Relaxed structures: R-3m GeSb2Te4(0001) on P4/nmm CaHBr(001)

7 cells of GeSb2Te4(0001) on 8 of CaHBr(001), with [10-10] along [100]; the film is strained by +4.1% and +3.0% in the plane and −4.4% along its normal. The learned potential PET-MAD placed the film on the substrate, for up to three pairs of terminations. DFT then relaxed up to 6 Å on each side of the interface, with the rest of the substrate held and the rest of the film rigid, and the same atoms of each slab alone.

The interface (48 Br, 48 Ca, 14 Ge, 48 H, 28 Sb and 56 Te atoms), relaxed in r2SCAN+rVV10:
242
Lattice="-7.681 0 0 -3.8405 -15.362 0 0 0 61.44" pbc="T T F"
Br -9.603 -15.358 6.819
Br -5.762 -15.358 6.819
Br -9.603 -11.517 6.819
Br -5.762 -11.517 6.819
Br -5.762 -7.677 6.819
Br -1.922 -7.677 6.819
Br -5.762 -3.836 6.819
Br -1.922 -3.836 6.819
Ca -7.682 -13.439 8.175
Ca -3.842 -13.439 8.175
Ca -7.682 -9.599 8.175
Ca -3.842 -9.599 8.175
Ca -7.682 -5.758 8.175
Ca -3.842 -5.758 8.175
Ca -7.682 -1.918 8.175
Ca -3.842 -1.918 8.175
H -7.682 -15.36 9.463
H -3.841 -15.36 9.463
H -9.608 -13.44 9.461
H -5.767 -13.44 9.461
H -7.682 -11.519 9.463
H -3.841 -11.519 9.463
H -9.608 -9.6 9.461
H -5.767 -9.6 9.461
H -7.682 -7.679 9.463
H -3.841 -7.679 9.463
H -5.767 -5.759 9.461
H -1.927 -5.759 9.461
H -7.682 -3.838 9.463
H -3.841 -3.838 9.463
H -5.767 -1.919 9.461
H -1.927 -1.919 9.461
Ca -9.607 -15.36 10.756
Ca -5.767 -15.36 10.756
Ca -9.607 -11.519 10.756
Ca -5.767 -11.519 10.756
Ca -5.767 -7.679 10.756
Ca -1.926 -7.679 10.756
Ca -5.767 -3.838 10.756
Ca -1.926 -3.838 10.756
Br -7.681 -13.442 12.056
Br -3.841 -13.442 12.056
Br -7.681 -9.601 12.056
Br -3.841 -9.601 12.056
Br -7.681 -5.761 12.056
Br -3.841 -5.761 12.056
Br -7.681 -1.92 12.056
Br -3.841 -1.92 12.056
Br -9.601 -11.521 14.727
Br -5.761 -11.521 14.727
Br -5.761 -7.681 14.727
Br -1.92 -7.681 14.727
Br -5.761 -3.841 14.727
Br -1.92 -3.841 14.727
Br -5.761 0 14.727
Br -1.92 0 14.727
Ca -7.681 -13.442 16.039
Ca -3.841 -13.442 16.039
Ca -7.681 -9.601 16.039
Ca -3.841 -9.601 16.039
Ca -7.681 -5.761 16.039
Ca -3.841 -5.761 16.039
Ca -7.681 -1.92 16.039
Ca -3.841 -1.92 16.039
H -9.601 -13.442 17.332
H -5.761 -13.442 17.332
H -7.681 -11.521 17.332
H -3.841 -11.521 17.332
H -9.601 -9.601 17.332
H -5.761 -9.601 17.332
H -7.681 -7.681 17.332
H -3.841 -7.681 17.332
H -5.761 -5.761 17.332
H -1.92 -5.761 17.332
H -7.681 -3.841 17.332
H -3.841 -3.841 17.332
H -5.761 -1.92 17.332
H -1.92 -1.92 17.332
H -3.841 0 17.332
H 0 0 17.332
Ca -9.601 -11.521 18.624
Ca -5.761 -11.521 18.624
Ca -5.761 -7.681 18.624
Ca -1.92 -7.681 18.624
Ca -5.761 -3.841 18.624
Ca -1.92 -3.841 18.624
Ca -5.761 0 18.624
Ca -1.92 0 18.624
Br -7.681 -13.442 19.936
Br -3.841 -13.442 19.936
Br -7.681 -9.601 19.936
Br -3.841 -9.601 19.936
Br -7.681 -5.761 19.936
Br -3.841 -5.761 19.936
Br -7.681 -1.92 19.936
Br -3.841 -1.92 19.936
Br -9.601 -11.521 22.607
Br -5.761 -11.521 22.607
Br -5.761 -7.681 22.607
Br -1.92 -7.681 22.607
Br -5.761 -3.841 22.607
Br -1.92 -3.841 22.607
Br -5.761 0 22.607
Br -1.92 0 22.607
Ca -7.681 -13.442 23.909
Ca -3.842 -13.442 23.908
Ca -7.681 -9.601 23.91
Ca -3.842 -9.601 23.909
Ca -7.682 -5.761 23.911
Ca -3.842 -5.761 23.91
Ca -7.682 -1.921 23.909
Ca -3.841 -1.921 23.91
H -9.603 -13.442 25.198
H -5.762 -13.442 25.192
H -7.684 -11.522 25.196
H -3.84 -11.522 25.197
H -9.603 -9.602 25.199
H -5.762 -9.6 25.195
H -7.683 -7.681 25.198
H -3.841 -7.681 25.199
H -5.762 -5.76 25.198
H -1.922 -5.762 25.198
H -7.682 -3.841 25.199
H -3.842 -3.841 25.199
H -5.762 -1.92 25.199
H -1.921 -1.921 25.194
H -3.843 0 25.196
H 0.001 -0.001 25.196
Ca -9.603 -11.523 26.472
Ca -5.762 -11.522 26.473
Ca -5.762 -7.681 26.477
Ca -1.922 -7.682 26.476
Ca -5.763 -3.84 26.476
Ca -1.922 -3.841 26.477
Ca -5.763 0 26.473
Ca -1.921 0 26.473
Br -7.671 -13.442 27.802
Br -3.854 -13.443 27.805
Br -7.675 -9.604 27.804
Br -3.852 -9.604 27.807
Br -7.684 -5.762 27.807
Br -3.843 -5.761 27.808
Br -7.692 -1.92 27.806
Br -3.834 -1.919 27.805
Te -9.614 -13.429 31.095
Te -5.775 -11.246 31.053
Te -9.614 -9.015 31.085
Te -5.772 -6.877 31.065
Te -1.931 -4.62 31.066
Te -5.773 -2.479 31.083
Te -1.935 -0.25 31.053
Sb -7.068 -13.411 32.681
Sb -3.234 -11.217 32.71
Sb -7.071 -9.014 32.688
Sb -3.234 -6.834 32.699
Sb -7.073 -4.621 32.702
Sb -3.231 -2.445 32.685
Sb -7.075 -0.237 32.711
Te -4.496 -13.43 34.64
Te -8.338 -11.239 34.649
Te -4.498 -9.034 34.642
Te -8.338 -6.853 34.648
Te -4.497 -4.644 34.648
Te -0.658 -2.465 34.642
Te -4.497 -0.258 34.649
Ge -9.634 -13.405 36.271
Ge -5.793 -11.21 36.271
Ge -9.634 -9.016 36.271
Ge -5.793 -6.821 36.271
Ge -1.953 -4.627 36.271
Ge -5.793 -2.432 36.271
Ge -1.953 -0.237 36.271
Te -7.065 -13.425 37.923
Te -3.225 -11.23 37.923
Te -7.065 -9.036 37.923
Te -3.225 -6.841 37.923
Te -7.065 -4.647 37.923
Te -3.225 -2.452 37.923
Te -7.065 -0.258 37.923
Sb -4.517 -13.413 39.853
Sb -8.358 -11.218 39.853
Sb -4.517 -9.023 39.853
Sb -8.358 -6.829 39.853
Sb -4.517 -4.634 39.853
Sb -0.677 -2.44 39.853
Sb -4.517 -0.245 39.853
Te -9.635 -13.423 41.476
Te -5.795 -11.228 41.476
Te -9.635 -9.034 41.476
Te -5.795 -6.839 41.476
Te -1.954 -4.644 41.476
Te -5.795 -2.45 41.476
Te -1.954 -0.255 41.476
Te -7.057 -13.423 44.211
Te -3.217 -11.229 44.211
Te -7.057 -9.034 44.211
Te -3.217 -6.84 44.211
Te -7.057 -4.645 44.211
Te -3.217 -2.45 44.211
Te -7.057 -0.256 44.211
Sb -4.504 -13.41 45.838
Sb -8.345 -11.215 45.838
Sb -4.504 -9.021 45.838
Sb -8.345 -6.826 45.838
Sb -4.504 -4.632 45.838
Sb -0.664 -2.437 45.838
Sb -4.504 -0.243 45.838
Te -9.626 -13.425 47.765
Te -5.785 -11.23 47.765
Te -9.626 -9.036 47.765
Te -5.785 -6.841 47.765
Te -1.945 -4.646 47.765
Te -5.785 -2.452 47.765
Te -1.945 -0.257 47.765
Ge -7.073 -13.405 49.421
Ge -3.233 -11.21 49.421
Ge -7.073 -9.016 49.421
Ge -3.233 -6.821 49.421
Ge -7.073 -4.627 49.421
Ge -3.233 -2.432 49.421
Ge -7.073 -0.237 49.421
Te -4.515 -13.424 51.056
Te -8.356 -11.23 51.056
Te -4.515 -9.035 51.056
Te -8.356 -6.84 51.056
Te -4.515 -4.646 51.056
Te -0.675 -2.451 51.056
Te -4.515 -0.257 51.056
Sb -9.65 -13.41 53.01
Sb -5.809 -11.216 53.01
Sb -9.65 -9.021 53.01
Sb -5.809 -6.827 53.01
Sb -1.969 -4.632 53.01
Sb -5.809 -2.438 53.01
Sb -1.969 -0.243 53.01
Te -7.091 -13.425 54.637
Te -3.251 -11.231 54.637
Te -7.091 -9.036 54.637
Te -3.251 -6.842 54.637
Te -7.091 -4.647 54.637
Te -3.251 -2.452 54.637
Te -7.091 -0.258 54.637

The strained slab of R-3m GeSb2Te4(0001) alone (14 Ge, 28 Sb and 56 Te atoms), relaxed in r2SCAN+rVV10:
98
Lattice="-7.681 0 0 -3.8405 -15.362 0 0 0 38.4" pbc="T T F"
Te -9.61 -13.43 7.413
Te -5.77 -11.235 7.415
Te -9.614 -9.041 7.415
Te -5.772 -6.846 7.415
Te -1.932 -4.653 7.413
Te -5.774 -2.46 7.415
Te -1.931 -0.264 7.415
Sb -7.065 -13.41 9.04
Sb -3.226 -11.217 9.04
Sb -7.065 -9.021 9.041
Sb -3.226 -6.825 9.041
Sb -7.067 -4.634 9.043
Sb -3.228 -2.44 9.041
Sb -7.065 -0.244 9.039
Te -4.509 -13.429 10.99
Te -8.349 -11.237 10.99
Te -4.508 -9.041 10.992
Te -8.351 -6.847 10.992
Te -4.508 -4.652 10.993
Te -0.67 -2.456 10.991
Te -4.507 -0.264 10.99
Ge -9.655 -13.41 12.621
Ge -5.814 -11.216 12.621
Ge -9.655 -9.021 12.621
Ge -5.814 -6.827 12.621
Ge -1.974 -4.632 12.621
Ge -5.814 -2.437 12.621
Ge -1.974 -0.243 12.621
Te -7.086 -13.43 14.273
Te -3.246 -11.236 14.273
Te -7.086 -9.041 14.273
Te -3.246 -6.847 14.273
Te -7.086 -4.652 14.273
Te -3.246 -2.458 14.273
Te -7.086 -0.263 14.273
Sb -4.538 -13.418 16.203
Sb -8.379 -11.223 16.203
Sb -4.538 -9.029 16.203
Sb -8.379 -6.834 16.203
Sb -4.538 -4.64 16.203
Sb -0.698 -2.445 16.203
Sb -4.538 -0.251 16.203
Te -9.656 -13.428 17.826
Te -5.816 -11.234 17.826
Te -9.656 -9.039 17.826
Te -5.816 -6.845 17.826
Te -1.975 -4.65 17.826
Te -5.816 -2.455 17.826
Te -1.975 -0.261 17.826
Te -7.078 -13.429 20.561
Te -3.238 -11.234 20.561
Te -7.078 -9.04 20.561
Te -3.238 -6.845 20.561
Te -7.078 -4.65 20.561
Te -3.238 -2.456 20.561
Te -7.078 -0.261 20.561
Sb -4.525 -13.415 22.188
Sb -8.366 -11.221 22.188
Sb -4.525 -9.026 22.188
Sb -8.366 -6.832 22.188
Sb -4.525 -4.637 22.188
Sb -0.684 -2.443 22.188
Sb -4.525 -0.248 22.188
Te -9.647 -13.43 24.115
Te -5.806 -11.236 24.115
Te -9.647 -9.041 24.115
Te -5.806 -6.846 24.115
Te -1.966 -4.652 24.115
Te -5.806 -2.457 24.115
Te -1.966 -0.263 24.115
Ge -7.094 -13.41 25.771
Ge -3.254 -11.216 25.771
Ge -7.094 -9.021 25.771
Ge -3.254 -6.827 25.771
Ge -7.094 -4.632 25.771
Ge -3.254 -2.437 25.771
Ge -7.094 -0.243 25.771
Te -4.536 -13.43 27.406
Te -8.377 -11.235 27.406
Te -4.536 -9.04 27.406
Te -8.377 -6.846 27.406
Te -4.536 -4.651 27.406
Te -0.696 -2.457 27.406
Te -4.536 -0.262 27.406
Sb -9.671 -13.416 29.36
Sb -5.83 -11.221 29.36
Sb -9.671 -9.027 29.36
Sb -5.83 -6.832 29.36
Sb -1.99 -4.638 29.36
Sb -5.83 -2.443 29.36
Sb -1.99 -0.248 29.36
Te -7.112 -13.431 30.987
Te -3.272 -11.236 30.987
Te -7.112 -9.041 30.987
Te -3.272 -6.847 30.987
Te -7.112 -4.652 30.987
Te -3.272 -2.458 30.987
Te -7.112 -0.263 30.987
